Relaxed point defects in BaAgSmCaO5 (Pmc21)

Each is one defect in a periodic cell, named by the atoms that it adds and removes. Nearby atoms may have rearranged, and its site needn't be the most stable one. Unless it was free, the lattice is the bulk crystal's, which may come from another functional.

Sm in place of one O atom (Ag8Ba8Ca8O39Sm9, charge -1, atomic moments summing to 1.9 μB), relaxed in r2SCAN:
72
Lattice="-5.9019 6.6582 6.6551 -5.9019 6.6582 -6.6551 -5.9019 -6.6582 6.6551" pbc="T T T"
O -7.23 6.147 -4.341
Ag -5.876 5.055 -3.409
O -8.835 8.319 -3.166
O -4.504 4.015 -2.466
O -7.386 4.255 -2.421
Sm -8.764 6.278 -2.367
O -10.195 4.168 -1.73
Ca -8.581 2.509 -1.588
Ca -3.011 2.734 -1.305
Ca -8.803 9.649 -1.1
O -7.318 7.181 -0.765
O -10.11 6.799 -0.587
Ba -11.743 11.566 -0.066
Ba -5.754 4.842 0.014
Ag -11.699 8.144 0.043
Ag -6.005 1.587 0.14
Ag -11.773 1.723 0.092
Sm -9.555 4.65 0.413
O -8.164 2.944 0.587
O -10.189 9.308 0.907
Sm -8.758 0.516 1.004
Sm -2.977 0.518 0.989
O -4.681 2.565 1.323
Sm -8.71 7.533 1.267
O -10.843 3.193 1.435
O -7.768 5.531 1.963
O -10.43 6.067 2.245
O -10.283 -0.746 2.295
O -7.272 -0.689 2.301
O -4.233 -0.78 2.449
O -13.341 5.908 2.394
Ca -8.751 3.431 2.748
O -8.837 1.413 3.249
Ag -6.006 4.987 3.213
Ag -11.782 5.027 3.291
O -8.631 8.24 3.332
Ba -11.702 8.33 3.315
Ba -11.849 1.753 3.366
Ag -5.793 -1.66 3.481
Ba -5.81 1.645 3.467
O -7.469 -2.535 4.295
O -13.153 4.046 4.302
O -4.368 4.14 4.274
O -10.314 4.151 4.337
Sm -8.888 -0.541 4.391
O -7.302 3.901 4.395
Sm -14.772 6.076 4.41
Sm -8.75 6.078 4.444
O -13.192 7.255 5.521
O -7.11 7.13 5.583
O -10.072 7.377 5.617
O -7.428 0.604 5.716
O -10.378 0.707 5.657
Ca -8.782 2.865 5.701
O -16.051 7.506 5.747
O -14.679 5.091 6.601
Ba -6.629 -1.77 6.675
O -9.084 -1.621 6.662
Ag -11.768 1.632 6.673
Ba -11.743 5.015 6.66
O -8.791 5.038 6.653
O -7.67 -4.147 7.445
O -10.321 2.629 7.555
O -7.319 2.598 7.607
O -13.15 2.692 7.59
Sm -8.913 0.568 7.778
Ca -8.761 3.895 8.7
Ca -14.654 3.986 8.762
Ca -8.969 -2.967 8.908
O -10.549 -0.431 8.974
O -8.861 1.615 9.802
Ba -11.68 1.78 10.146

Sm in place of one O atom (Ag8Ba8Ca8O39Sm9, charge -3, atomic moments summing to 3.8 μB), loosely relaxed in r2SCAN:
72
Lattice="-5.9019 6.6582 6.6551 -5.9019 6.6582 -6.6551 -5.9019 -6.6582 6.6551" pbc="T T T"
O -7.185 6.16 -4.309
Ag -5.85 5.049 -3.403
O -8.6 8.333 -3.222
O -7.352 4.095 -2.578
O -4.484 4.012 -2.455
Sm -8.727 6.256 -2.337
Ca -8.652 2.54 -1.562
O -9.951 4.413 -1.441
Ca -2.955 2.751 -1.3
Ca -8.867 9.669 -1.163
O -10.205 7.583 -0.985
O -7.834 6.179 -0.304
Ag -11.747 1.723 0.024
Ba -5.627 4.868 0.004
Ag -11.766 8.328 0.016
Ag -5.96 1.677 0.061
Sm -9.24 4.614 0.587
O -7.682 2.888 0.705
Sm -8.831 0.603 1.031
O -10.43 9.395 1.03
Sm -2.908 0.587 1.086
O -4.539 2.505 1.269
O -10.393 2.76 1.324
Sm -8.842 7.588 1.279
O -10.6 6.121 1.731
O -7.346 -0.624 2.084
O -13.485 5.871 2.331
O -10.282 -0.632 2.39
O -7.895 5.616 2.407
O -4.192 -0.726 2.45
Ca -8.548 3.375 2.89
Ag -11.745 5.073 3.215
Ag -6.016 4.988 3.277
Ba -11.775 8.357 3.299
Ag -5.752 -1.78 3.358
O -8.638 1.393 3.363
Ba -5.765 1.539 3.423
Ba -11.727 1.822 3.355
O -8.901 8.182 3.386
O -4.315 4.158 4.146
O -7.446 -2.621 4.227
O -10.167 4.127 4.287
Sm -8.833 -0.565 4.406
O -13.146 4.141 4.436
Sm -14.737 6.079 4.398
Sm -8.817 6.086 4.548
O -7.172 3.821 4.571
O -10.431 0.597 5.52
O -7.226 7.246 5.594
O -13.232 7.311 5.589
O -16.108 7.528 5.602
O -7.314 0.62 5.786
Ca -8.884 2.896 5.77
O -10.242 7.385 5.763
Ag -11.966 1.597 6.5
Ba -6.459 -1.757 6.637
O -8.973 -1.61 6.599
Ba -5.844 5.019 6.587
O -14.905 5.146 6.583
Ba -11.797 4.932 6.693
O -8.74 5.092 6.691
O -7.537 -4.06 7.482
O -13.4 2.709 7.49
O -7.323 2.529 7.653
O -10.231 2.66 7.659
Sm -8.986 0.586 7.763
Ca -8.769 3.933 8.699
Ca -14.681 4.094 8.701
Ca -8.861 -2.907 8.886
O -10.649 -0.436 8.867
O -8.856 1.584 9.86
Ba -11.735 1.741 9.955

Sm in place of one O atom (Ag8Ba8Ca8O39Sm9, charge +2, atomic moments summing to 1 μB), loosely relaxed in r2SCAN:
72
Lattice="-5.9019 6.6582 6.6551 -5.9019 6.6582 -6.6551 -5.9019 -6.6582 6.6551" pbc="T T T"
O -7.256 5.998 -4.233
Ag -5.846 5.04 -3.221
O -4.447 4.046 -2.256
O -7.308 4.151 -2.249
Sm -8.825 6.109 -2.163
Ca -8.915 9.439 -1.139
Ca -8.842 2.921 -1.038
O -7.304 7.433 -0.963
Ca -2.971 2.965 -0.923
O -10.258 7.273 -0.916
Ag -11.809 1.609 0.025
Ag -5.845 1.61 0.066
Ba -5.827 4.895 0.085
O -8.688 5.032 0.137
Ba -11.59 11.766 0.271
Sm -11.576 7.633 0.829
O -7.318 2.516 1.002
O -10.352 2.553 0.956
O -4.427 2.568 1.009
Sm -8.566 7.109 1.072
Sm -2.898 0.497 1.157
Sm -8.806 0.563 1.21
O -10.004 9.092 1.212
Ca -8.863 3.71 2.239
O -13.019 6.27 2.173
O -4.41 -0.771 2.413
O -7.277 -0.712 2.387
O -10.282 -0.734 2.457
O -10.175 6.456 2.576
O -7.213 6.305 2.653
Ba -5.73 1.517 3.213
O -2.95 1.552 3.306
Ag -11.747 5.156 3.293
Ag -5.876 -1.704 3.356
O -8.858 1.557 3.359
Ba -11.888 1.789 3.372
Ag -5.911 5.038 3.433
O -14.728 8.243 3.458
Ba -12.015 8.516 3.677
O -7.49 4.097 4.132
O -13.394 4.151 4.197
O -7.361 -2.652 4.28
O -10.332 4.081 4.263
O -4.451 -2.566 4.399
O -4.684 3.871 4.438
Sm -8.805 -0.526 4.513
Sm -8.851 5.984 4.599
Sm -14.7 6.116 4.553
Ca -9.13 2.718 5.443
Ag -6.496 2.772 5.618
O -10.38 0.632 5.722
O -7.382 7.411 5.681
O -10.256 7.463 5.7
O -16.248 7.288 5.811
O -13.176 7.273 5.815
O -7.348 0.609 5.851
Ba -6.027 -1.953 6.604
Ba -11.823 4.907 6.649
O -8.85 -1.643 6.737
Ag -11.751 1.623 6.715
O -8.858 5.048 6.68
O -14.745 5.069 6.694
O -7.351 -4.108 7.634
O -10.274 2.522 7.63
Sm -8.878 0.497 7.828
O -13.093 2.55 7.797
O -7.18 2.596 7.786
Ca -14.629 3.972 8.73
Ca -8.771 3.839 8.755
Ca -8.855 -2.905 8.938
O -10.223 -0.8 9.229
Ba -11.521 1.734 10.08

Sm in place of one O atom (Ag8Ba8Ca8O39Sm9, charge +4, atomic moments summing to 1 μB), loosely relaxed in r2SCAN:
72
Lattice="-5.9019 6.6582 6.6551 -5.9019 6.6582 -6.6551 -5.9019 -6.6582 6.6551" pbc="T T T"
O -7.285 6.107 -4.307
Ag -5.92 5.08 -3.326
O -8.888 8.359 -3.248
O -4.51 4.07 -2.421
Sm -8.8 6.35 -2.406
O -7.433 4.275 -2.301
O -10.209 4.202 -1.759
Ca -8.678 2.481 -1.612
Ca -3.025 2.803 -1.24
Ca -8.799 9.628 -1.109
O -7.395 7.198 -0.741
O -10.225 6.847 -0.572
Ag -11.782 1.708 0.011
Ag -5.995 1.734 -0.025
Ba -5.675 4.977 -0.011
Ag -11.708 8.153 0.038
Ba -11.753 11.604 -0.006
Sm -9.35 4.615 0.198
O -7.622 2.849 0.643
O -10.272 9.241 0.883
O -10.409 2.807 1.023
Sm -8.841 0.516 1.076
Sm -2.961 0.563 1.074
O -4.596 2.562 1.076
Sm -8.761 7.486 1.34
O -10.22 5.661 2.103
O -7.491 5.707 2.212
O -7.318 -0.641 2.321
O -10.345 -0.68 2.372
O -4.283 -0.741 2.427
O -13.223 5.979 2.385
Ca -8.737 3.512 2.684
O -8.79 1.5 3.336
Ba -11.784 1.754 3.349
Ag -11.737 4.989 3.259
Ag -5.936 4.992 3.278
Ba -11.746 8.382 3.287
Ba -5.88 1.639 3.381
O -8.925 8.18 3.401
Ag -5.83 -1.647 3.452
O -7.467 -2.581 4.266
O -13.197 4.146 4.279
O -10.317 4.109 4.334
O -4.439 4.145 4.252
Sm -8.864 -0.532 4.406
O -7.291 4.052 4.374
Sm -14.742 6.059 4.422
Sm -8.824 6.076 4.535
Ca -8.823 2.838 5.625
O -13.218 7.325 5.627
O -7.328 0.63 5.749
O -10.37 0.719 5.688
O -7.259 7.358 5.679
O -16.192 7.461 5.709
O -10.386 7.399 5.79
O -14.76 5.107 6.609
O -8.806 5.107 6.628
Ba -6.494 -1.761 6.666
O -8.977 -1.622 6.671
Ag -11.8 1.632 6.688
Ba -11.784 4.986 6.718
O -7.246 2.572 7.535
O -7.421 -4.138 7.605
O -10.322 2.599 7.568
O -13.199 2.637 7.67
Sm -8.881 0.554 7.78
Ca -8.774 3.924 8.675
Ca -14.711 3.978 8.793
Ca -8.929 -2.883 8.857
O -10.428 -0.616 9.049
O -8.838 1.6 9.798
Ba -11.755 1.787 10.043

Sm in place of one O atom (Ag8Ba8Ca8O39Sm9, charge -2, atomic moments summing to 2.9 μB), relaxed in r2SCAN:
72
Lattice="-5.9019 6.6582 6.6551 -5.9019 6.6582 -6.6551 -5.9019 -6.6582 6.6551" pbc="T T T"
O -7.2 6.181 -4.328
Ag -5.867 5.055 -3.413
O -8.829 8.305 -3.202
O -4.512 3.983 -2.487
O -7.388 4.247 -2.442
Sm -8.749 6.274 -2.373
O -10.19 4.185 -1.722
Ca -8.594 2.516 -1.576
Ca -3.019 2.736 -1.315
Ca -8.822 9.631 -1.098
O -7.32 7.17 -0.751
O -10.112 6.852 -0.654
Ba -11.722 11.562 -0.062
Ba -5.779 4.834 0.011
Ag -11.7 8.142 0.05
Ag -5.989 1.581 0.148
Ag -11.772 1.722 0.101
Sm -9.578 4.683 0.435
O -8.171 2.976 0.578
O -10.196 9.312 0.938
Sm -8.74 0.512 1.002
Sm -2.954 0.501 0.995
Sm -8.714 7.537 1.279
O -4.735 2.624 1.352
O -10.848 3.194 1.44
O -7.798 5.516 1.991
O -10.444 6.181 2.113
O -10.267 -0.743 2.31
O -7.251 -0.723 2.269
O -4.217 -0.793 2.448
O -13.509 5.855 2.358
Ca -8.724 3.414 2.758
O -8.769 1.385 3.223
Ag -6.009 4.99 3.207
Ag -11.767 5.025 3.272
O -8.582 8.232 3.347
Ba -11.726 8.299 3.293
Ba -11.849 1.809 3.405
Ag -5.786 -1.663 3.48
Ba -5.799 1.628 3.482
O -7.469 -2.519 4.306
O -4.357 4.159 4.26
Sm -8.894 -0.546 4.396
O -7.245 3.861 4.406
O -13.18 4.013 4.395
O -10.191 4.105 4.375
Sm -14.736 6.055 4.412
Sm -8.748 6.054 4.455
O -13.187 7.256 5.539
O -10.39 0.729 5.62
O -7.087 7.101 5.592
O -10.052 7.371 5.635
O -7.438 0.602 5.724
Ca -8.761 2.869 5.713
O -16.044 7.513 5.756
O -9.122 -1.625 6.619
Ba -11.743 4.988 6.609
O -14.712 5.092 6.618
Ba -6.656 -1.756 6.706
Ag -11.771 1.636 6.677
O -8.732 5.041 6.682
O -7.691 -4.142 7.411
O -10.33 2.655 7.55
O -7.306 2.585 7.642
O -13.146 2.708 7.592
Sm -8.946 0.56 7.781
Ca -8.763 3.877 8.709
Ca -14.643 3.991 8.76
Ca -8.956 -2.973 8.918
O -10.667 -0.362 8.9
O -8.875 1.619 9.812
Ba -11.685 1.782 10.164

Sm in place of one Ba atom (Ag8Ba7Ca8O40Sm9, charge +1), relaxed in r2SCAN:
72
Lattice="-5.9019 6.6582 6.6551 -5.9019 6.6582 -6.6551 -5.9019 -6.6582 6.6551" pbc="T T T"
O -7.372 5.959 -4.258
O -8.805 8.257 -3.367
Ag -5.913 5.033 -3.321
O -7.338 4.061 -2.387
O -4.443 4.127 -2.381
Sm -8.855 6.108 -2.155
Ca -3.013 2.778 -1.232
Ca -8.855 9.489 -1.179
Ca -8.864 2.874 -1.136
O -7.32 7.381 -0.979
O -10.298 7.384 -0.928
Ag -5.916 1.634 0.016
Ag -11.798 1.705 0.012
Ba -5.925 4.936 0.026
O -8.712 5.082 0.011
Ag -11.795 8.236 0.014
O -7.344 2.541 1.011
O -10.316 2.551 0.974
O -4.459 2.551 0.96
O -10.411 9.247 0.966
Sm -8.856 7.186 1.134
Sm -8.857 0.54 1.162
Sm -2.985 0.514 1.152
Ca -8.866 3.872 2.112
O -13.151 5.857 2.12
O -4.516 -0.669 2.384
O -10.397 -0.619 2.412
O -10.308 5.977 2.431
O -7.32 6.038 2.433
O -7.413 -0.79 2.451
Ag -11.796 5.02 3.285
Ag -5.907 5.026 3.349
O -14.673 8.182 3.326
O -8.817 8.297 3.33
Ba -11.821 8.389 3.34
Ag -5.894 -1.633 3.408
O -8.79 1.582 3.401
Ba -11.833 1.74 3.353
Ba -5.931 1.722 3.358
O -13.297 4.166 4.244
O -4.399 -2.563 4.264
O -10.411 4.118 4.338
O -7.373 4.135 4.303
O -4.483 4.052 4.291
Sm -8.893 -0.499 4.444
Sm -14.791 6.119 4.52
Sm -8.857 6.141 4.478
O -7.246 -2.489 4.566
Ca -8.891 2.902 5.497
O -16.314 7.323 5.736
O -10.385 7.373 5.683
O -7.238 0.389 5.845
O -10.333 0.683 5.783
O -13.272 7.33 5.762
O -7.397 7.407 5.801
Sm -6.531 -1.742 6.695
O -8.775 -1.638 6.667
Ag -11.806 1.645 6.677
Ba -11.834 4.941 6.687
Ba -5.938 4.937 6.674
O -14.787 5.074 6.668
O -8.884 5.079 6.668
O -7.267 -3.835 7.542
O -7.407 2.53 7.515
O -13.275 2.569 7.595
O -10.389 2.567 7.682
Sm -8.889 0.575 7.847
Ca -14.798 3.837 8.747
Ca -8.855 3.829 8.81
Ca -8.917 -2.897 8.892
O -10.34 -0.719 9.062
Ba -11.85 1.733 10.015

Sm in place of one Ca atom (Ag22Ba22Ca21O110Sm23, charge +1), relaxed in r2SCAN:
198
Lattice="5.9019 13.3164 0 0 -6.6582 13.3102 11.8039 -6.6582 -6.6551" pbc="T T T"
Sm 14.755 0.559 -5.499
Ca 8.846 -2.84 -4.502
Ca 14.754 3.828 -4.506
O 13.275 -0.752 -4.28
O 13.247 5.972 -4.253
O 16.263 5.97 -4.254
O 10.37 -0.682 -4.243
Ag 11.805 -8.299 -3.317
O 8.863 -5.072 -3.322
Ba 11.752 -4.961 -3.294
Ag 11.809 -1.648 -3.318
O 8.856 1.582 -3.321
O 14.752 1.565 -3.331
Ba 11.784 1.73 -3.3
Ag 11.805 5.019 -3.315
Ba 11.803 8.38 -3.305
O 4.457 -2.564 -2.36
O 7.351 -2.564 -2.361
O 10.364 -2.559 -2.351
O 13.279 -2.595 -2.412
O 7.35 4.093 -2.365
O 10.359 4.091 -2.363
O 13.252 4.09 -2.365
O 16.261 4.088 -2.367
Sm 8.854 -0.534 -2.174
Sm 8.857 6.127 -2.18
Sm 14.751 6.122 -2.174
Sm 14.756 -0.507 -2.145
Ca 8.849 -3.822 -1.17
Ca 8.858 2.836 -1.177
Ca 14.755 2.847 -1.169
Ca 8.854 9.491 -1.177
O 10.365 -5.973 -0.928
O 13.252 -5.957 -0.938
O 4.454 0.69 -0.922
O 7.338 0.684 -0.925
O 10.359 0.689 -0.924
O 13.24 0.685 -0.926
O 16.27 0.687 -0.927
O 7.342 7.34 -0.927
O 10.36 7.34 -0.924
O 13.247 7.343 -0.928
Ba 11.802 -8.381 0.021
Ag 11.807 -5.02 0.013
Ba 5.913 -1.731 0.022
Ba 11.789 -1.721 0.033
O 2.951 -1.591 0.006
O 8.856 -1.586 0.003
O 14.757 -1.591 -0.007
Ag 5.905 1.638 0.014
Ag 11.803 1.639 0.016
Ba 5.952 4.941 0.001
Ba 11.805 4.936 0.023
O 8.843 5.071 0.007
O 14.755 5.07 0.001
Ag 5.899 8.289 0.016
Ag 11.804 8.293 0.013
Ba 5.893 11.585 0.02
O 2.954 5.015 0.063
O 4.455 -4.099 0.968
O 7.35 -4.095 0.963
O 10.359 -4.097 0.967
O 13.253 -4.094 0.969
O 1.435 2.575 0.979
O 4.467 2.574 0.979
O 7.355 2.56 0.963
O 10.359 2.564 0.97
O 13.253 2.561 0.969
O 16.26 2.563 0.968
O 4.455 9.216 0.972
O 7.345 9.219 0.965
Sm 2.952 0.489 1.129
Sm 8.853 -6.127 1.152
Sm 8.858 0.53 1.154
Sm 14.756 0.535 1.165
Sm 8.855 7.191 1.152
Ca 2.952 -2.85 2.159
Ca 8.851 -2.842 2.155
Ca 14.756 -2.839 2.159
Sm 2.951 3.811 2.156
Ca 8.86 3.822 2.153
Ca 14.754 3.824 2.151
O 7.343 -7.344 2.4
O 10.363 -7.347 2.398
O 13.25 -7.349 2.404
O 1.444 -0.675 2.41
O 4.459 -0.674 2.409
O 7.347 -0.69 2.401
O 10.366 -0.69 2.399
O 13.25 -0.693 2.4
O 16.265 -0.691 2.4
O 4.431 5.912 2.38
O 7.336 5.977 2.41
O 10.358 5.969 2.4
Ba 11.796 -11.597 3.344
Ag 11.804 -8.3 3.338
O 8.853 -5.076 3.332
Ba 5.905 -4.938 3.349
Ag 5.901 -1.639 3.339
Ag 11.807 -1.641 3.342
O 2.951 1.647 3.288
O 8.847 1.584 3.332
O 14.757 1.58 3.334
Ag 5.898 5.01 3.336
Ag 11.802 5.02 3.339
O 8.847 8.244 3.331
Ba 11.799 -4.94 3.35
Ba 5.955 1.698 3.361
Ba 11.804 1.721 3.353
Ba 5.923 8.386 3.355
O 4.428 4.06 4.24
O 10.355 -9.223 4.291
O 1.45 -2.563 4.291
O 4.451 -2.558 4.293
O 7.346 -2.567 4.292
O 10.359 -2.566 4.295
O 13.253 -2.568 4.294
O 7.344 4.098 4.3
O 10.356 4.094 4.292
O 13.249 4.096 4.294
Sm 8.848 -7.19 4.475
Sm 2.951 -0.528 4.483
Sm 8.858 -0.54 4.484
Sm 14.754 -0.538 4.482
Sm 8.856 6.127 4.482
Ca 2.955 -3.819 5.481
Ca 8.853 -3.824 5.479
Ca 14.754 -3.823 5.475
Ca 2.952 2.842 5.523
Ca 8.859 2.837 5.483
Ca 14.747 2.834 5.476
O 4.46 -5.972 5.728
O 7.346 -5.976 5.732
O 10.364 -5.977 5.728
O 13.252 -5.995 5.749
O 4.454 0.7 5.716
O 7.342 0.686 5.726
O 10.362 0.685 5.727
O 13.25 0.684 5.73
O 16.273 0.681 5.728
O 7.346 7.345 5.731
Ag 11.803 -11.68 6.668
Ba 11.752 -8.375 6.656
O 8.863 -8.245 6.664
Ag 5.903 -5.021 6.667
Ag 11.806 -5.027 6.671
Ba 5.906 -1.724 6.674
Ba 11.801 -1.725 6.677
O 2.95 -1.578 6.65
O 8.851 -1.587 6.658
O 14.759 -1.588 6.66
Ag 5.9 1.638 6.667
Ag 11.805 1.635 6.668
Ba 5.923 4.938 6.688
Ba 11.804 4.933 6.678
O 8.85 5.071 6.659
Ag 5.905 8.298 6.669
O 10.352 -10.759 7.617
O 1.447 -4.092 7.622
O 4.456 -4.094 7.618
O 7.35 -4.098 7.623
O 10.358 -4.097 7.619
O 13.25 -4.098 7.626
O 4.454 2.563 7.623
O 7.347 2.56 7.622
O 10.358 2.562 7.619
O 13.25 2.561 7.623
Sm 2.954 -6.127 7.805
Sm 8.85 -6.125 7.808
Sm 2.951 0.528 7.813
Sm 8.853 0.531 7.807
Sm 14.75 0.529 7.806
Ca 2.953 -2.834 8.797
Ca 8.853 -2.835 8.803
Ca 8.857 3.816 8.805
O 4.461 -7.346 9.057
O 7.348 -7.347 9.057
O 4.455 -0.691 9.058
O 7.342 -0.687 9.054
O 10.361 -0.688 9.056
O 7.345 5.967 9.053
Ag 5.904 -8.298 9.995
O 2.951 -5.078 9.986
Ba 5.911 -4.938 9.998
Ag 5.901 -1.641 9.993
O 2.952 1.572 9.997
O 8.854 1.583 9.987
Ba 5.907 1.719 10.005
Ag 5.903 5.017 9.996
O 4.458 4.089 10.95
O 7.351 4.094 10.95
O 1.445 -2.561 10.957
O 4.456 -2.561 10.955
Sm 2.953 -7.202 11.124
Sm 2.951 -0.536 11.137
Ca 2.951 -3.852 12.083
O 1.452 -5.968 12.389
O 4.453 0.664 12.403
